Relaxed structures from a DFT study of interstitial Zn at the Frank partial of interstitial type in Si (Fd-3m)

They can include metastable forms and reference structures, such as a clean host or a free molecule. Learned potentials proposed many of the starting structures, and made any amorphous part.

The defect in the dipole's cell (Si624Zn, charge +1), relaxed in r2SCAN:
625
Lattice="20.0514 -20.3168 -0.0005 20.2121 20.3168 -0.0013 0 0 15.3992" pbc="T T T"
Si 25.357 -12.406 0.011
Si 25.366 -10.066 0.041
Si 18.648 -9.757 0.015
Si 14.119 -9.153 0.007
Si 20.894 -9.015 0.03
Si 14.133 -6.762 0.042
Si 29.93 -6.668 0.036
Si 29.951 -4.316 0.026
Si 18.802 9.02 0.031
Si 25.589 9.18 0.01
Si 21.05 9.77 0.015
Si 14.327 10.048 0.04
Si 14.337 12.391 0
Si 27.652 -9.549 0.075
Si 27.644 -7.175 0.078
Si 20.912 -6.666 0.063
Si 23.189 -5.99 0.075
Si 16.367 -5.894 0.061
Si 23.225 -3.615 0.107
Si 16.378 -3.515 0.108
Si 25.511 -2.928 0.119
Si 11.799 -2.805 0.117
Si 18.655 -2.738 0.11
Si 21.059 2.748 0.124
Si 27.924 2.789 0.117
Si 23.352 3.522 0.129
Si 16.459 3.604 0.129
Si 23.347 5.906 0.069
Si 16.502 5.979 0.088
Si 9.78 6.555 0.117
Si 18.782 6.668 0.071
Si 25.583 6.782 0.056
Si 12.048 7.131 0.1
Si 12.043 9.51 0.073
Si 25.464 -0.507 0.224
Si 18.698 -0.365 0.171
Si 20.967 0.375 0.161
Si 14.171 2.895 0.155
Si 9.762 4.159 0.169
Si 27.709 0.227 0.29
Si 14.176 0.476 0.268
Si 11.914 -0.291 0.419
Si 8.297 -1.334 1.471
Si 31.33 1.378 1.462
Si 6.01 -1.13 1.6
Si 33.621 1.16 1.611
Si 33.665 -1.103 1.696
Si 5.953 1.131 1.662
Si 3.843 1.96 1.744
Si 37.796 1.984 1.747
Si 22.074 18.352 1.737
Si 19.732 -19.143 1.76
Si 17.561 -15.99 1.849
Si 6.381 -4.758 1.843
Si 8.5 -3.628 1.841
Si 35.787 -1.936 1.756
Si 33.329 4.811 1.85
Si 22.124 16.011 1.836
Si 19.924 19.162 1.758
Si 24.119 -16.057 1.872
Si 19.756 -15.204 1.862
Si 26.443 -13.253 1.938
Si 13.094 -13.18 1.877
Si 19.75 -12.875 1.9
Si 15.276 -12.215 1.894
Si 21.983 -12.157 1.916
Si 15.278 -9.859 1.929
Si 10.813 -9.553 1.898
Si 17.505 -9.012 1.944
Si 10.856 -7.176 1.89
Si 33.327 -4.742 1.865
Si 35.619 -4.245 1.854
Si 28.877 -3.429 1.933
Si 31.219 3.681 1.882
Si 6.365 4.739 1.897
Si 28.86 7.232 1.907
Si 22.201 9.03 1.943
Si 28.891 9.612 1.9
Si 24.427 9.891 1.927
Si 17.703 12.155 1.91
Si 24.431 12.249 1.887
Si 19.938 12.885 1.893
Si 13.25 13.248 1.92
Si 26.611 13.233 1.87
Si 19.929 15.217 1.851
Si 28.74 -10.45 2.009
Si 21.995 -9.827 1.952
Si 24.269 -9.218 1.968
Si 31 -7.52 1.991
Si 24.273 -6.866 1.995
Si 17.516 -6.652 1.981
Si 26.548 -6.273 2.006
Si 12.979 -6.019 1.97
Si 19.776 -5.885 1.993
Si 26.569 -3.891 2.026
Si 12.967 -3.585 2.032
Si 19.804 -3.522 2.03
Si 22.088 -2.8 2.038
Si 15.228 -2.731 2.041
Si 28.782 -1.115 1.972
Si 19.896 3.528 2.039
Si 19.926 5.892 1.998
Si 26.753 6.033 1.983
Si 13.114 6.203 2.031
Si 22.189 6.667 1.984
Si 15.394 6.825 2.009
Si 8.698 7.488 2.028
Si 15.413 9.188 1.971
Si 17.688 9.819 1.952
Si 10.961 10.423 2.002
Si 22.096 -0.419 2.085
Si 24.355 0.32 2.132
Si 17.57 0.424 2.109
Si 24.521 2.722 2.064
Si 17.604 2.799 2.056
Si 10.796 3.155 2.129
Si 26.816 3.576 2.057
Si 13.077 3.797 2.071
Si 15.304 -0.336 2.166
Si 10.878 0.72 2.419
Si 30.591 -0.161 3.01
Si 8.826 -0.066 3.333
Si 5.027 -1.92 3.545
Si 34.621 1.972 3.536
Si 32.419 -1.58 3.599
Si 2.87 -1.154 3.65
Si 7.155 1.599 3.579
Si 20.751 -18.339 3.685
Si 36.814 -1.133 3.666
Si 2.838 1.159 3.668
Si 36.775 1.182 3.658
Si 18.904 18.359 3.685
Si 20.833 -15.997 3.781
Si 23.05 -15.261 3.8
Si 16.472 -15.216 3.781
Si 16.434 -12.894 3.819
Si 23.078 -12.949 3.84
Si 18.645 -12.098 3.83
Si 11.974 -10.178 3.827
Si 9.708 -6.528 3.806
Si 5.176 -4.209 3.757
Si 9.726 -4.139 3.789
Si 32.241 -3.888 3.779
Si 7.447 3.884 3.819
Si 34.51 4.261 3.778
Si 30.051 6.677 3.834
Si 32.174 7.791 3.814
Si 27.743 10.265 3.825
Si 21.051 12.112 3.821
Si 27.785 12.629 3.799
Si 23.262 12.923 3.807
Si 16.611 12.962 3.83
Si 23.221 15.245 3.765
Si 16.632 15.278 3.787
Si 18.85 16.015 3.77
Si 25.36 -12.398 3.864
Si 25.37 -10.056 3.895
Si 18.643 -9.76 3.868
Si 27.657 -9.534 3.932
Si 14.134 -9.133 3.859
Si 20.888 -9.025 3.882
Si 27.645 -7.154 3.935
Si 14.14 -6.749 3.893
Si 20.9 -6.68 3.917
Si 29.915 -6.588 3.93
Si 23.173 -6.017 3.927
Si 16.374 -5.886 3.912
Si 29.929 -4.199 3.925
Zn 27.622 -0.552 3.931
Si 30.12 4.331 3.869
Si 23.345 5.909 3.911
Si 16.502 5.979 3.937
Si 18.782 6.668 3.919
Si 25.579 6.787 3.892
Si 18.803 9.02 3.879
Si 25.589 9.183 3.852
Si 12.041 9.515 3.928
Si 21.051 9.77 3.863
Si 14.325 10.054 3.892
Si 14.332 12.399 3.852
Si 23.197 -3.656 3.958
Si 16.384 -3.509 3.959
Si 25.461 -2.966 3.962
Si 11.799 -2.806 3.967
Si 18.662 -2.734 3.963
Si 18.711 -0.363 4.026
Si 20.986 0.376 4.02
Si 21.052 2.748 3.965
Si 14.172 2.894 4.006
Si 28.121 3.022 4.024
Si 23.338 3.526 3.957
Si 16.46 3.604 3.978
Si 9.762 4.161 4.019
Si 9.78 6.558 3.969
Si 12.047 7.135 3.953
Si 25.338 -0.566 4.095
Si 14.175 0.475 4.119
Si 11.914 -0.292 4.27
Si 29.48 1.067 4.634
Si 8.294 -1.335 5.32
Si 6.006 -1.131 5.447
Si 33.626 1.178 5.422
Si 33.653 -1.083 5.507
Si 5.951 1.131 5.509
Si 19.733 -19.142 5.605
Si 35.778 -1.921 5.577
Si 3.841 1.96 5.591
Si 37.797 1.987 5.589
Si 22.075 18.352 5.583
Si 19.926 19.163 5.6
Si 24.12 -16.058 5.722
Si 17.566 -15.987 5.698
Si 19.761 -15.197 5.711
Si 13.128 -13.106 5.749
Si 10.856 -7.175 5.744
Si 6.38 -4.759 5.691
Si 33.316 -4.726 5.724
Si 35.609 -4.231 5.703
Si 8.499 -3.629 5.691
Si 6.366 4.74 5.748
Si 33.408 4.909 5.747
Si 24.431 12.25 5.735
Si 19.938 12.885 5.741
Si 26.611 13.233 5.719
Si 19.929 15.217 5.698
Si 22.124 16.01 5.683
Si 26.445 -13.252 5.788
Si 19.759 -12.865 5.751
Si 15.304 -12.177 5.756
Si 21.994 -12.14 5.768
Si 15.292 -9.831 5.785
Si 22.014 -9.804 5.804
Si 10.813 -9.55 5.753
Si 24.293 -9.18 5.822
Si 17.516 -8.995 5.799
Si 30.997 -7.502 5.848
Si 24.313 -6.815 5.849
Si 17.524 -6.638 5.835
Si 12.979 -6.018 5.822
Si 19.783 -5.875 5.847
Si 31.421 1.659 5.79
Si 19.926 5.892 5.846
Si 26.733 6.066 5.827
Si 22.19 6.667 5.83
Si 28.849 7.252 5.765
Si 22.201 9.03 5.79
Si 15.413 9.189 5.819
Si 28.887 9.625 5.756
Si 17.689 9.819 5.8
Si 24.428 9.891 5.773
Si 17.704 12.155 5.757
Si 13.248 13.261 5.773
Si 28.742 -10.445 5.861
Si 26.599 -6.191 5.862
Si 26.627 -3.775 5.879
Si 12.967 -3.585 5.883
Si 19.813 -3.512 5.885
Si 28.92 -3.114 5.874
Si 22.099 -2.79 5.892
Si 15.229 -2.731 5.892
Si 24.503 2.745 5.878
Si 17.605 2.799 5.905
Si 19.897 3.528 5.886
Si 26.772 3.629 5.891
Si 13.076 3.798 5.921
Si 31.278 3.931 5.867
Si 13.114 6.203 5.881
Si 15.395 6.825 5.858
Si 8.699 7.492 5.879
Si 10.959 10.435 5.854
Si 22.111 -0.408 5.962
Si 15.305 -0.337 6.016
Si 24.371 0.35 6.012
Si 17.571 0.424 5.959
Si 10.796 3.155 5.978
Si 29.019 -0.644 6.334
Si 10.875 0.72 6.269
Si 8.822 -0.067 7.183
Si 5.025 -1.921 7.394
Si 30.981 0.096 7.44
Si 7.151 1.598 7.428
Si 34.63 1.956 7.384
Si 20.752 -18.338 7.532
Si 32.609 -1.577 7.506
Si 2.869 -1.155 7.498
Si 36.809 -1.134 7.504
Si 2.838 1.159 7.516
Si 36.786 1.183 7.504
Si 18.901 18.359 7.523
Si 20.835 -15.996 7.63
Si 23.053 -15.258 7.649
Si 16.499 -15.213 7.642
Si 5.176 -4.209 7.606
Si 9.724 -4.137 7.64
Si 34.55 4.248 7.649
Si 23.221 15.245 7.613
Si 16.634 15.279 7.63
Si 18.852 16.015 7.617
Si 16.447 -12.89 7.675
Si 23.083 -12.944 7.689
Si 25.364 -12.39 7.713
Si 18.658 -12.087 7.683
Si 11.959 -10.195 7.686
Si 25.378 -10.046 7.744
Si 18.658 -9.746 7.719
Si 14.123 -9.141 7.713
Si 20.906 -9.001 7.733
Si 14.135 -6.754 7.747
Si 9.706 -6.524 7.658
Si 32.251 -3.862 7.654
Si 7.447 3.883 7.668
Si 29.949 4.294 7.741
Si 29.973 6.656 7.715
Si 25.571 6.802 7.746
Si 32.134 7.766 7.675
Si 18.804 9.02 7.727
Si 25.584 9.194 7.706
Si 21.052 9.77 7.711
Si 14.326 10.054 7.74
Si 27.739 10.275 7.681
Si 21.051 12.112 7.669
Si 14.334 12.4 7.699
Si 27.782 12.636 7.652
Si 23.263 12.922 7.656
Si 16.613 12.963 7.676
Si 27.664 -9.517 7.78
Si 27.658 -7.132 7.785
Si 20.929 -6.65 7.766
Si 29.921 -6.542 7.776
Si 23.209 -5.963 7.777
Si 16.37 -5.888 7.764
Si 29.931 -4.132 7.797
Si 23.253 -3.586 7.81
Si 16.381 -3.51 7.811
Si 25.544 -2.875 7.825
Si 11.798 -2.805 7.818
Si 18.659 -2.734 7.814
Si 21.053 2.75 7.812
Si 27.919 2.88 7.837
Si 23.34 3.53 7.8
Si 16.46 3.604 7.826
Si 23.341 5.913 7.76
Si 16.503 5.979 7.785
Si 9.781 6.557 7.818
Si 18.783 6.668 7.767
Si 12.047 7.136 7.801
Si 12.042 9.519 7.776
Si 25.549 -0.452 7.934
Si 18.702 -0.363 7.881
Si 20.974 0.378 7.875
Si 14.172 2.892 7.854
Si 9.762 4.161 7.869
Si 14.175 0.474 7.967
Si 11.913 -0.292 8.119
Si 27.815 0.359 8.082
Si 8.29 -1.334 9.17
Si 6.002 -1.131 9.297
Si 33.713 1.171 9.331
Si 31.43 1.392 9.343
Si 33.788 -1.092 9.424
Si 5.947 1.13 9.359
Si 3.837 1.96 9.441
Si 37.805 1.988 9.439
Si 22.07 18.351 9.43
Si 19.919 19.161 9.448
Si 19.738 -19.143 9.453
Si 6.378 -4.756 9.543
Si 8.498 -3.627 9.541
Si 35.879 -1.946 9.464
Si 19.931 15.216 9.546
Si 22.125 16.01 9.532
Si 24.121 -16.058 9.57
Si 17.582 -15.987 9.557
Si 19.772 -15.196 9.566
Si 26.446 -13.25 9.636
Si 13.095 -13.18 9.588
Si 19.764 -12.864 9.603
Si 15.277 -12.213 9.601
Si 21.998 -12.138 9.618
Si 15.281 -9.857 9.632
Si 10.809 -9.544 9.608
Si 17.509 -9.007 9.646
Si 10.854 -7.171 9.596
Si 33.33 -4.733 9.577
Si 35.626 -4.245 9.558
Si 31.204 3.7 9.594
Si 6.366 4.741 9.596
Si 33.329 4.811 9.569
Si 28.823 7.279 9.637
Si 22.199 9.031 9.641
Si 28.879 9.645 9.619
Si 17.69 9.818 9.648
Si 24.424 9.895 9.628
Si 17.706 12.155 9.604
Si 24.429 12.252 9.588
Si 19.94 12.884 9.589
Si 26.608 13.236 9.572
Si 13.257 13.257 9.624
Si 28.744 -10.442 9.707
Si 22.017 -9.802 9.654
Si 24.293 -9.178 9.671
Si 31.002 -7.489 9.69
Si 24.313 -6.814 9.698
Si 17.523 -6.646 9.683
Si 26.594 -6.196 9.714
Si 12.977 -6.016 9.674
Si 19.785 -5.875 9.694
Si 26.629 -3.786 9.741
Si 12.965 -3.584 9.734
Si 19.817 -3.512 9.731
Si 22.106 -2.783 9.739
Si 15.226 -2.73 9.742
Si 24.481 2.755 9.742
Si 19.896 3.53 9.734
Si 26.735 3.635 9.747
Si 19.925 5.894 9.696
Si 26.722 6.073 9.682
Si 13.117 6.197 9.726
Si 22.187 6.668 9.682
Si 15.396 6.824 9.706
Si 8.701 7.494 9.726
Si 15.416 9.188 9.667
Si 10.96 10.443 9.697
Si 28.907 -3.135 9.769
Si 22.135 -0.407 9.794
Si 17.564 0.425 9.81
Si 24.408 0.355 9.837
Si 17.605 2.8 9.754
Si 10.796 3.154 9.827
Si 13.078 3.794 9.769
Si 15.299 -0.336 9.867
Si 28.826 -0.688 10.075
Si 10.874 0.719 10.118
Si 8.821 -0.066 11.031
Si 30.845 0.076 11.119
Si 5.02 -1.919 11.245
Si 32.534 -1.577 11.308
Si 2.861 -1.156 11.349
Si 7.149 1.597 11.277
Si 34.679 1.959 11.277
Si 20.748 -18.34 11.386
Si 36.857 -1.137 11.39
Si 2.834 1.158 11.367
Si 36.824 1.178 11.369
Si 18.937 18.353 11.395
Si 20.841 -15.998 11.483
Si 23.056 -15.26 11.5
Si 16.481 -15.215 11.482
Si 16.441 -12.894 11.52
Si 23.083 -12.946 11.539
Si 18.653 -12.09 11.53
Si 11.958 -10.213 11.528
Si 9.704 -6.523 11.51
Si 5.175 -4.207 11.458
Si 9.723 -4.135 11.491
Si 32.255 -3.872 11.498
Si 7.446 3.881 11.517
Si 29.97 4.198 11.53
Si 34.526 4.248 11.482
Si 29.99 6.588 11.528
Si 32.128 7.741 11.513
Si 27.731 10.282 11.54
Si 21.051 12.111 11.521
Si 14.34 12.394 11.55
Si 27.777 12.641 11.508
Si 23.261 12.923 11.509
Si 16.619 12.954 11.528
Si 23.221 15.246 11.465
Si 16.644 15.269 11.485
Si 18.86 16.01 11.469
Si 25.364 -12.393 11.562
Si 25.377 -10.05 11.592
Si 18.654 -9.75 11.567
Si 27.663 -9.526 11.627
Si 14.12 -9.151 11.559
Si 20.902 -9.005 11.58
Si 27.657 -7.143 11.632
Si 14.135 -6.761 11.593
Si 20.924 -6.655 11.615
Si 29.923 -6.566 11.628
Si 23.203 -5.97 11.627
Si 16.369 -5.892 11.611
Si 23.335 5.913 11.615
Si 16.504 5.979 11.636
Si 18.784 6.669 11.619
Si 25.565 6.797 11.605
Si 12.05 7.126 11.642
Si 18.803 9.02 11.578
Si 25.581 9.191 11.561
Si 12.046 9.503 11.61
Si 21.052 9.769 11.564
Si 14.328 10.049 11.589
Si 29.94 -4.165 11.653
Si 23.243 -3.594 11.661
Si 16.381 -3.513 11.657
Si 25.53 -2.887 11.677
Si 11.796 -2.804 11.668
Si 18.659 -2.735 11.66
Si 18.709 -0.364 11.72
Si 20.984 0.378 11.71
Si 21.045 2.751 11.666
Si 27.906 2.836 11.671
Si 14.173 2.894 11.705
Si 23.324 3.532 11.662
Si 16.463 3.604 11.678
Si 9.761 4.158 11.717
Si 9.781 6.554 11.665
Si 25.514 -0.464 11.793
Si 14.171 0.476 11.818
Si 27.774 0.306 11.915
Si 11.911 -0.291 11.97
Si 8.29 -1.333 13.019
Si 6.002 -1.131 13.147
Si 31.381 1.371 13.052
Si 33.717 -1.107 13.244
Si 5.948 1.131 13.209
Si 33.669 1.157 13.162
Si 19.744 -19.144 13.315
Si 35.828 -1.945 13.301
Si 3.836 1.958 13.291
Si 37.812 1.986 13.308
Si 22.081 18.351 13.293
Si 19.933 19.161 13.319
Si 24.12 -16.061 13.422
Si 17.571 -15.988 13.399
Si 19.765 -15.199 13.41
Si 13.088 -13.189 13.432
Si 19.759 -12.868 13.449
Si 15.271 -12.219 13.446
Si 10.855 -7.18 13.442
Si 6.377 -4.753 13.395
Si 33.333 -4.738 13.424
Si 35.627 -4.25 13.405
Si 8.497 -3.625 13.392
Si 31.201 3.67 13.422
Si 6.365 4.736 13.445
Si 33.317 4.802 13.41
Si 24.428 12.251 13.44
Si 19.94 12.882 13.443
Si 26.605 13.241 13.426
Si 19.933 15.214 13.4
Si 22.127 16.01 13.385
Si 26.443 -13.257 13.485
Si 21.993 -12.144 13.466
Si 15.276 -9.863 13.479
Si 22.01 -9.809 13.501
Si 10.809 -9.558 13.45
Si 24.286 -9.189 13.518
Si 17.503 -9.012 13.494
Si 31.013 -7.552 13.513
Si 24.304 -6.827 13.546
Si 17.517 -6.652 13.531
Si 12.977 -6.022 13.52
Si 19.777 -5.882 13.542
Si 19.926 5.893 13.55
Si 26.729 6.046 13.529
Si 22.19 6.666 13.539
Si 28.842 7.229 13.461
Si 22.199 9.03 13.495
Si 15.415 9.185 13.518
Si 28.887 9.61 13.454
Si 17.69 9.816 13.5
Si 24.424 9.892 13.483
Si 10.967 10.401 13.532
Si 17.706 12.152 13.459
Si 13.256 13.249 13.471
Si 28.742 -10.456 13.553
Si 26.587 -6.218 13.56
Si 26.62 -3.812 13.583
Si 12.965 -3.587 13.581
Si 19.806 -3.519 13.58
Si 28.904 -3.18 13.608
Si 22.092 -2.793 13.588
Si 15.226 -2.732 13.59
Si 22.106 -0.416 13.642
Si 24.478 2.74 13.594
Si 17.607 2.8 13.607
Si 19.9 3.529 13.593
Si 26.741 3.6 13.594
Si 13.077 3.797 13.62
Si 13.114 6.202 13.578
Si 15.395 6.823 13.557
Si 8.698 7.484 13.574
Si 15.302 -0.337 13.713
Si 24.365 0.341 13.685
Si 17.567 0.424 13.653
Si 10.796 3.155 13.677
Si 28.81 -0.724 13.877
Si 10.875 0.72 13.969
Si 8.822 -0.066 14.881
Si 30.821 0.1 14.881
Si 5.03 -1.918 15.098
Si 32.485 -1.578 15.15
Si 7.15 1.598 15.127
Si 34.628 1.947 15.116
Si 20.755 -18.34 15.241
Si 2.874 -1.154 15.205
Si 36.81 -1.14 15.232
Si 2.841 1.159 15.221
Si 36.784 1.175 15.214
Si 18.902 18.356 15.243
Si 20.832 -15.999 15.332
Si 23.049 -15.265 15.349
Si 16.478 -15.22 15.326
Si 5.174 -4.206 15.311
Si 9.725 -4.137 15.338
Si 32.243 -3.885 15.338
Si 34.524 4.242 15.32
Si 23.221 15.246 15.317
Si 16.641 15.271 15.336
Si 18.856 16.012 15.32
Si 23.076 -12.953 15.388
Si 16.436 -12.898 15.365
Si 18.648 -12.096 15.377
Si 11.958 -10.214 15.374
Si 9.706 -6.526 15.355
Si 7.446 3.883 15.368
Si 29.983 4.175 15.374
Si 29.999 6.572 15.37
Si 32.129 7.74 15.357
Si 27.741 10.266 15.377
Si 21.05 12.112 15.373
Si 27.783 12.63 15.35
Si 23.261 12.924 15.36
Si 16.615 12.956 15.38
